Relaxed crystal structures

Dy2MgCu2 (P4/mbm), relaxed in r2SCAN:
{"group": "P4/mbm", "cell": {"a": 7.652, "c": 3.607}, "sites": [["Dy", "4g", 0.1695, 0.6695, 0], ["Cu", "4h", 0.378, 0.878, 0.5], ["Mg", "2b", 0, 0, 0.5]]}

Dy2MgGe2 (P4/mbm), relaxed in r2SCAN:
{"group": "P4/mbm", "cell": {"a": 7.239, "c": 4.222}, "sites": [["Dy", "4g", 0.1779, 0.6779, 0], ["Ge", "4h", 0.3774, 0.8774, 0.5], ["Mg", "2b", 0, 0, 0.5]]}

Dy2Pd2Pb (P4/mbm), relaxed in r2SCAN:
{"group": "P4/mbm", "cell": {"a": 7.831, "c": 3.609}, "sites": [["Dy", "4g", 0.1726, 0.6726, 0], ["Pd", "4h", 0.375, 0.875, 0.5], ["Pb", "2b", 0, 0, 0.5]]}

Dy2Pt2In (P4/mbm), relaxed in r2SCAN:
{"group": "P4/mbm", "cell": {"a": 7.713, "c": 3.653}, "sites": [["Dy", "4g", 0.1702, 0.6702, 0], ["Pt", "4h", 0.3695, 0.8695, 0.5], ["In", "2b", 0, 0, 0.5]]}

Dy2Ir2In (P4/mbm), relaxed in r2SCAN:
{"group": "P4/mbm", "cell": {"a": 7.374, "c": 3.896}, "sites": [["Dy", "4g", 0.175, 0.675, 0], ["Ir", "4h", 0.3741, 0.8741, 0.5], ["In", "2b", 0, 0, 0.5]]}

Dy2Au2In (P4/mbm), relaxed in r2SCAN:
{"group": "P4/mbm", "cell": {"a": 7.892, "c": 3.713}, "sites": [["Dy", "4g", 0.1691, 0.6691, 0], ["Au", "4h", 0.3713, 0.8713, 0.5], ["In", "2b", 0, 0, 0.5]]}

LiDy2Si2 (P4/mbm), relaxed in PBEsol:
{"group": "P4/mbm", "cell": {"a": 7.062, "c": 4.136}, "sites": [["Dy", "4g", 0.1781, 0.6781, 0], ["Si", "4h", 0.3811, 0.8811, 0.5], ["Li", "2b", 0, 0, 0.5]]}

Dy2CdGe2 (P4/mbm), relaxed in PBEsol:
{"group": "P4/mbm", "cell": {"a": 7.193, "c": 4.141}, "sites": [["Dy", "4g", 0.1777, 0.6777, 0], ["Ge", "4h", 0.3775, 0.8775, 0.5], ["Cd", "2b", 0, 0, 0.5]]}

Dy2Ni2Sb (P4/mbm), relaxed in r2SCAN:
{"group": "P4/mbm", "cell": {"a": 7.056, "c": 3.918}, "sites": [["Dy", "4g", 0.176, 0.676, 0], ["Ni", "4h", 0.3796, 0.8796, 0.5], ["Sb", "2b", 0, 0, 0.5]]}

Dy2Pt2Pb (P4/mbm), relaxed in r2SCAN:
{"group": "P4/mbm", "cell": {"a": 7.86, "c": 3.599}, "sites": [["Dy", "4g", 0.1691, 0.6691, 0], ["Pt", "4h", 0.3728, 0.8728, 0.5], ["Pb", "2b", 0, 0, 0.5]]}

Dy2Ni2Pb (P4/mbm), relaxed in PBEsol:
{"group": "P4/mbm", "cell": {"a": 7.358, "c": 3.598}, "sites": [["Dy", "4g", 0.1733, 0.6733, 0], ["Ni", "4h", 0.3823, 0.8823, 0.5], ["Pb", "2b", 0, 0, 0.5]]}

Dy2MgSn2 (P4/mbm), relaxed in r2SCAN:
{"group": "P4/mbm", "cell": {"a": 7.638, "c": 4.481}, "sites": [["Dy", "4g", 0.1744, 0.6744, 0], ["Sn", "4h", 0.3688, 0.8688, 0.5], ["Mg", "2b", 0, 0, 0.5]]}
